Relaxed structures: amorphous Si58Al28Y14 oxynitride with 22% N

A learned potential made each cell by melting and quenching, and set its density. DFT then relaxed only the atoms.

A cell of the glass (Al9N11O39Si18Y4), relaxed in r2SCAN:
81
Lattice="10.0941 0 0 0 10.0941 0 0 0 10.0941" pbc="T T T"
O 7.565 0.466 0.323
O 0.864 1.441 0.721
Si 7.199 2.018 0.71
Y 4.727 6.77 0.766
O 0.503 4.103 0.932
O 6.647 5.585 0.885
O 8.405 8.223 0.959
Al 0.088 8.324 1.147
Si 4.139 1.586 1.344
O 5.81 1.771 1.539
O 3.775 3.2 1.505
O 8.535 2.503 1.583
Si 0.06 2.66 1.571
O 0.707 6.877 1.888
Si 1.486 0.827 2.162
O 3.16 5.418 2.43
Y 7.819 6.583 2.363
N 0.718 9.43 2.44
O 3.605 7.958 2.532
N 3.097 0.979 2.633
Al 2.231 6.834 2.741
Si 4.044 4.115 2.804
O 6.078 7.665 2.874
N 0.77 2.268 3.092
O 5.591 4.46 3.066
Si 4.746 7.975 3.728
Si 0.647 8.65 3.938
O 9.352 7.795 4.116
Al 2.404 1.951 4.197
O 3.53 3.394 4.246
O 7.583 2.749 4.33
N 8.167 5.433 4.295
Al 6.733 4.32 4.366
O 1.79 7.474 4.382
O 4.395 6.681 4.675
O 4.793 9.232 4.758
Y 9.633 3.617 4.91
O 0.966 9.811 4.992
Si 9.075 6.532 5.197
O 0.392 5.663 5.534
O 3.426 1.302 5.592
O 8.754 0.748 5.703
O 1.066 2.175 5.726
O 5.548 4.514 5.731
Si 7.505 1.906 5.773
Al 4.594 2.883 5.792
Si 4.678 0.253 5.936
N 5.887 1.457 5.916
Si 0.272 0.764 5.989
Al 1.881 6.557 6.05
Si 4.831 6.028 6.107
O 8.591 7.249 6.505
N 8.205 3.111 6.718
N 3.315 5.638 6.833
O 5.833 7.041 6.819
O 1.461 7.724 7.257
O 3.958 3.113 7.42
O 4.213 9.853 7.434
O 0.739 0.269 7.462
Al 7.348 7.203 7.69
Y 2.601 1.579 8.25
Si 3.646 4.563 8.166
Si 8.514 2.984 8.359
O 8.078 8.831 8.542
O 9.767 4.052 8.59
O 7.471 5.74 8.589
Al 9.534 9.949 8.594
O 9.095 1.519 8.743
Si 1.629 7.651 8.833
O 2.247 3.941 8.926
N 4.825 5.076 9.218
Al 4.351 9.371 9.181
O 1.119 6.196 9.389
O 3.099 8 9.434
N 7.177 3.202 9.504
Si 0.848 4.605 9.512
Si 6.496 4.827 9.504
O 0.546 8.758 9.55
N 3.766 0.861 9.94
N 5.776 8.451 9.856
Si 7.307 9.018 10.045

A cell of the glass (Al9N11O39Si18Y4), relaxed in r2SCAN:
81
Lattice="10.0941 0 0 0 10.0941 0 0 0 10.0941" pbc="T T T"
Y 2.626 8.243 0.046
O 3.58 2.063 0.126
Al 0.489 2.359 0.082
O 1.403 6.231 0.056
Si 6.152 9.161 0.145
O 8.856 1.781 0.494
O 3.746 6.464 0.879
O 0.216 8.57 0.879
Si 5.217 5.717 0.988
Si 3.59 3.109 1.333
O 2.204 3.941 1.321
N 4.903 4.143 1.576
Al 2.277 5.663 1.613
O 0.861 1.394 1.707
O 2.708 9.561 1.733
O 6.021 9.657 1.689
O 5.98 6.586 2.115
Al 9.125 1.57 2.255
Si 2.227 0.795 2.412
O 6.574 2.108 2.437
Si 10.09 7.863 2.366
O 1.146 6.701 2.542
O 3.362 2.013 2.634
N 8.526 7.474 2.57
Si 6.502 0.556 2.86
Al 6.089 3.721 2.912
O 8.158 0.239 3.054
O 9.447 3.003 3.091
Si 7.283 6.523 3.133
N 7.44 4.841 3.368
O 3.068 5.588 3.553
N 0.184 8.66 4.001
O 2.046 0.588 4.082
Si 8.705 3.981 4.145
Al 8.381 8.75 4.159
N 5.602 0.351 4.267
O 4.877 3.773 4.399
N 7.065 7.494 4.581
Si 4.052 5.145 4.744
Y 1.23 6.322 4.726
O 9.784 4.991 4.81
Y 3.969 1.783 4.87
Si 1.209 9.552 4.989
O 7.998 2.931 5.172
O 4.921 6.292 5.47
O 2.341 8.451 5.55
Si 6.274 10.081 5.756
O 2.918 4.889 5.944
Si 6.169 7.233 5.941
N 7.922 9.744 5.879
N 0.536 0.295 6.363
O 5.256 8.745 6.389
O 5.829 1.359 6.628
Al 7.187 2.661 6.614
O 3.008 1.5 6.83
Al 3.472 8.369 6.905
Si 9.008 0.18 7.082
O 6.441 4.147 7.133
O 6.828 6.875 7.348
Si 1.729 0.746 7.535
Si 2.922 5.299 7.57
O 8.332 1.685 7.69
O 1.336 5.177 7.848
O 3.334 6.868 7.756
O 2.635 9.494 8.065
O 4.029 4.328 8.291
O 9.288 9.431 8.42
Si 5.684 4.258 8.55
Y 4.553 1.074 8.693
O 1.15 1.472 8.823
Si 7.33 6.631 8.922
N 9.063 6.433 8.974
O 6.146 2.809 9.185
Si 0.33 5.43 9.194
O 6.586 0.41 9.407
Al 7.611 1.785 9.377
N 6.115 5.552 9.571
O 4.647 9.025 9.617
O 10.09 3.946 9.71
Al 9.1 8.218 9.676
N 7.281 8.017 9.883

A cell of the glass (Al8N11O39Si18Y5), relaxed in r2SCAN:
81
Lattice="10.1298 0 0 0 10.1298 0 0 0 10.1298" pbc="T T T"
Y 9.648 3.307 0.003
O 9.969 1.156 0.24
O 6.322 1.367 0.442
Si 0.294 7.497 0.561
O 6.334 6.635 0.658
Si 4.845 2.16 0.758
O 1.463 6.444 0.78
Si 4.76 7.081 0.784
Si 9.201 10.034 0.944
O 8.861 6.533 1.009
O 4.016 5.667 1.175
N 0.104 8.849 1.504
O 3.888 1.293 1.663
O 5.663 3.277 1.656
N 8.479 3.246 1.972
O 0.83 4.219 2.028
Al 2.208 5.433 2.036
O 4.469 8.04 2.031
O 8.132 0.39 2.189
Al 7.134 2.065 2.197
Al 5.002 4.719 2.348
Al 8.158 6.153 2.82
Si 9.708 3.698 2.966
O 3.433 4.386 3.097
O 6.404 5.594 3.18
O 2.052 6.634 3.466
O 8.593 7.666 3.516
Al 3.5 7.807 3.469
Al 8.139 9.331 3.559
O 6.047 1.748 3.665
Y 3.636 1.126 3.773
O 9.194 5.065 3.905
O 2.702 9.288 3.947
O 0.046 2.554 3.998
Y 0.738 8.353 4.502
O 6.746 9.58 4.538
O 9.408 9.998 4.609
O 4.315 6.862 4.687
Al 5.826 6.056 4.825
Si 6.411 0.932 5.047
O 2.478 2.526 4.957
Y 2.834 4.953 5.075
Si 0.913 2.599 5.385
O 5.053 4.512 5.462
O 4.938 0.773 5.81
O 0.801 4.198 5.811
Al 9.456 5.173 5.775
O 7.164 6.637 5.769
N 7.657 1.664 5.957
Si 9.07 0.589 6.085
O 0.242 6.659 6.277
N 0.261 1.564 6.493
O 1.463 8.84 6.665
N 8.08 4.514 6.879
Si 4.952 4.309 7.093
Si 7.518 2.898 7.192
O 4.439 8.629 7.165
N 8.923 9.544 7.233
Si 4.561 0.136 7.339
Si 7.148 6.021 7.275
O 3.43 3.813 7.385
O 5.931 3.119 7.518
Si 1.131 7.476 7.452
O 2.629 6.693 7.597
N 5.359 5.887 7.665
N 3.24 0.967 7.948
Si 4.189 7.217 7.939
O 5.944 0.312 8.207
Y 0.987 0.458 8.269
Si 3.046 2.568 8.48
N 7.784 7.048 8.489
Si 8.695 8.536 8.486
O 7.979 2.049 8.596
O 1.512 2.728 8.945
N 0.223 7.881 8.935
Si 7.115 0.728 9.217
O 4.233 7.642 9.506
O 4.138 2.906 9.667
O 7.891 4.635 9.655
N 8.075 9.551 9.796
Si 7.681 6.161 9.977

A cell of the glass (Al9N11O39Si18Y4), relaxed in r2SCAN:
81
Lattice="10.0941 0 0 0 10.0941 0 0 0 10.0941" pbc="T T T"
Si 3.516 8.003 0.238
O 6.296 9.431 0.211
N 9.945 7.01 0.317
N 9.131 9.626 0.801
O 2.667 9.242 0.858
Al 1.275 5.858 0.961
O 9.465 2.318 1.192
O 7.537 7.418 1.22
Al 3.521 3.737 1.345
Al 9.224 4.081 1.266
O 5.26 3.573 1.434
N 4.687 7.538 1.375
Si 6.19 8.342 1.403
Si 9.09 8.011 1.46
Si 9.566 0.837 1.859
N 2.695 5.247 2.121
O 0.153 5.158 2.237
O 7.797 4.037 2.38
Si 2.288 9.418 2.446
N 1.127 0.619 2.532
Si 6.186 4.092 2.626
O 3.068 2.56 2.749
Al 4.119 6.288 2.685
O 1.603 7.914 2.797
O 6.506 8.973 2.942
O 5.648 5.543 3.07
N 9.153 8.158 3.227
N 8.542 0.812 3.257
O 3.57 9.619 3.407
Si 1.732 1.92 3.453
Al 1.379 4.836 3.576
Si 7.999 9.392 3.71
O 0.656 3.123 3.797
O 6.093 3.023 3.897
Si 0.532 7.781 4.084
Y 8.353 2.766 4.219
O 3.829 6.887 4.543
Y 5.066 8.772 4.748
O 2.936 4.431 4.781
N 0.59 6.175 4.836
Y 4.254 2.661 4.946
O 2.275 1.438 4.965
O 1.054 8.909 5.121
O 7.413 9.375 5.243
O 8.058 5.394 5.593
Si 3.705 5.62 5.601
O 5.267 5.037 5.711
Al 1.344 0.287 5.969
Si 9.476 6.154 6.064
O 7.635 2.234 6.212
Si 6.594 5.736 6.355
O 6.385 7.354 6.361
O 9.245 7.72 6.396
O 4.638 9.933 6.525
O 10.042 1.142 6.551
Al 7.746 8.512 6.809
Si 8.647 1.533 7.203
O 4.043 3.057 7.21
N 3.056 5.73 7.182
O 2.19 9.685 7.4
O 1.459 3.563 7.625
O 6.771 5.157 7.82
N 9.793 5.665 7.819
O 8.033 0.13 7.923
Y 1.728 7.395 7.901
Si 3.771 9.859 7.876
Si 2.973 4.175 7.952
O 8.965 2.952 8.283
Si 0.182 4.085 8.444
O 8.012 7.773 8.663
Si 4.574 2.539 8.772
Al 7.33 3.865 8.77
O 3.882 8.461 8.763
O 4.076 0.998 8.859
O 6.167 2.624 8.94
Si 8.855 6.425 9.238
N 3.508 3.662 9.519
Al 7.875 9.434 9.561
O 8.205 4.958 9.912
O 2.449 6.806 9.92
O 0.601 4.357 9.987

A cell of the glass (Al9N11O39Si18Y4), relaxed in r2SCAN:
81
Lattice="10.0941 0 0 0 10.0941 0 0 0 10.0941" pbc="T T T"
Si 5.999 5.946 0.113
Si 4.838 0.351 0.272
O 5.718 1.665 0.365
N 9.946 4.423 0.46
Y 1.979 7.256 0.55
O 5.361 4.595 0.63
Si 9.083 5.963 0.609
O 9.655 1.647 0.822
Si 0.417 0.274 0.9
O 3.412 2.681 1.12
Al 5.235 3.051 1.337
O 5.803 7.092 1.344
Y 7.473 9 1.328
O 1.849 0.58 1.568
Si 9.841 3.093 1.598
O 9.699 9.253 1.764
O 4.567 9.842 1.764
N 8.921 6.583 2.181
Si 2.432 1.93 2.27
O 8.461 3.287 2.492
N 1.078 2.855 2.711
O 5.97 2.863 2.887
O 1.693 7.53 2.884
Al 10.042 7.883 2.89
N 7.529 0.543 3.015
Si 5.614 7.183 3.002
Si 7.401 2.201 3.271
O 4.168 7.982 3.251
Si 4.062 9.795 3.349
O 3.374 1.228 3.384
N 6.909 8.081 3.526
O 5.631 5.676 3.626
O 2.924 4.207 3.886
Y 8.151 5.527 3.955
Si 1.387 3.725 4.23
O 0.187 4.868 4.278
Si 7.063 9.592 4.27
Al 2.675 7.519 4.459
O 9.68 8.457 4.479
O 5.35 10.04 4.451
Al 4.346 4.881 4.646
O 7.739 2.563 4.832
O 3.153 9.344 4.871
O 3.694 6.344 5.39
N 1.136 3.186 5.814
O 9.087 6.317 5.84
O 1.48 7.231 5.813
O 7.469 9.771 5.816
O 5.032 3.9 5.887
Si 9.985 7.68 5.862
Si 4.384 9.938 5.87
Al 10.043 4.702 6.196
O 4.319 1.348 6.37
Si 8.011 2.561 6.444
O 8.539 4.013 6.75
Si 5.069 2.697 6.94
O 4.947 8.866 6.882
O 9.148 1.458 7.034
Al 0.995 2 7.173
O 6.618 2.219 7.211
N 9.73 8.579 7.239
Al 8.459 9.884 7.247
O 1.926 0.472 7.321
Y 2.747 6.171 7.417
O 0.736 5.211 7.751
O 4.319 3.127 8.298
Al 4.844 8.209 8.494
Si 2.271 9.707 8.625
N 2.993 8.162 8.691
N 1.422 2.808 8.828
O 5.279 6.559 8.878
Si 9.715 8.461 8.916
O 8.314 9.367 9.11
Si 0.998 4.402 9.202
Al 3.107 2.517 9.36
O 3.442 0.653 9.457
O 2.316 5.346 9.637
N 0.877 9.525 9.598
O 5.651 9.259 9.652
N 10.004 7.076 9.807
O 7.595 5.848 9.997

A cell of the glass (Al8N11O39Si18Y5), relaxed in r2SCAN:
81
Lattice="10.1298 0 0 0 10.1298 0 0 0 10.1298" pbc="T T T"
O 0.377 9.376 0.007
Y 2.05 0.428 0.068
O 4.848 6.693 0.141
O 8.037 1.886 0.224
N 5.851 0.02 0.314
N 9.512 4.34 0.295
Si 7.525 0.256 0.365
O 3.414 8.759 0.452
O 9.523 7.074 0.643
Si 7.954 3.541 0.653
N 1.936 5.297 0.675
Si 0.278 5.706 0.975
O 6.875 6.865 1.384
O 8.235 9.704 1.635
Y 5.286 8.558 1.869
O 0.957 1.077 2.173
O 7.641 3.494 2.27
Si 2.141 5.071 2.357
Al 9.63 0.117 2.514
O 1.766 3.529 2.694
N 0.722 6.039 2.694
Y 8.31 7.436 2.856
O 0.103 8.695 2.994
O 3.53 5.439 3.098
Si 1.572 2.084 3.311
O 6.799 8.601 3.642
O 8.59 0.916 3.702
O 3.05 1.608 3.723
Si 0.827 7.441 3.745
O 4.397 9.496 3.734
Si 7.396 4.106 3.779
O 8.339 5.427 3.81
O 2.273 7.759 4.212
N 5.815 4.38 4.269
Si 4.437 5.363 4.472
Si 3.991 0.684 4.639
O 0.61 2.007 4.612
Si 9.157 1.803 4.927
O 9.852 7.147 4.908
O 4.626 6.858 5.038
Al 3.659 8.311 5.011
O 5.297 1.578 5.086
N 8.203 3.217 5.115
Al 9.614 5.408 5.111
Y 6.976 9.911 5.319
O 0.936 4.596 5.467
O 3.739 4.336 5.645
Al 5.302 3.287 5.69
N 3.415 9.901 5.947
O 8.849 0.794 6.155
Al 2.117 3.884 6.47
O 8.461 5.402 6.559
O 2.653 2.231 6.707
O 7.378 8.244 6.666
Si 8.003 3.78 6.819
Si 2.743 0.689 7.198
N 6.337 3.639 7.185
Al 8.274 6.925 7.408
O 6.234 0.367 7.722
O 1.401 0.121 7.854
N 9.136 3.129 7.867
Y 9.528 0.872 8.221
O 1.465 4.373 8.2
O 9.711 7.447 8.222
Al 6.618 8.744 8.221
O 4.901 8.407 8.325
O 3.683 0.684 8.605
O 2.743 6.928 8.644
Si 5.631 3.78 8.75
O 4.208 4.519 8.681
O 7.058 6.869 8.782
Si 5.288 0.781 8.991
Si 0.183 3.575 9.002
Al 2.716 5.271 9.161
N 8.141 9.345 9.234
O 5.377 2.33 9.381
Si 3.893 7.751 9.37
O 0.819 2.169 9.51
Si 9.478 8.267 9.588
N 6.689 4.473 9.976
Si 6.419 6.167 10.124
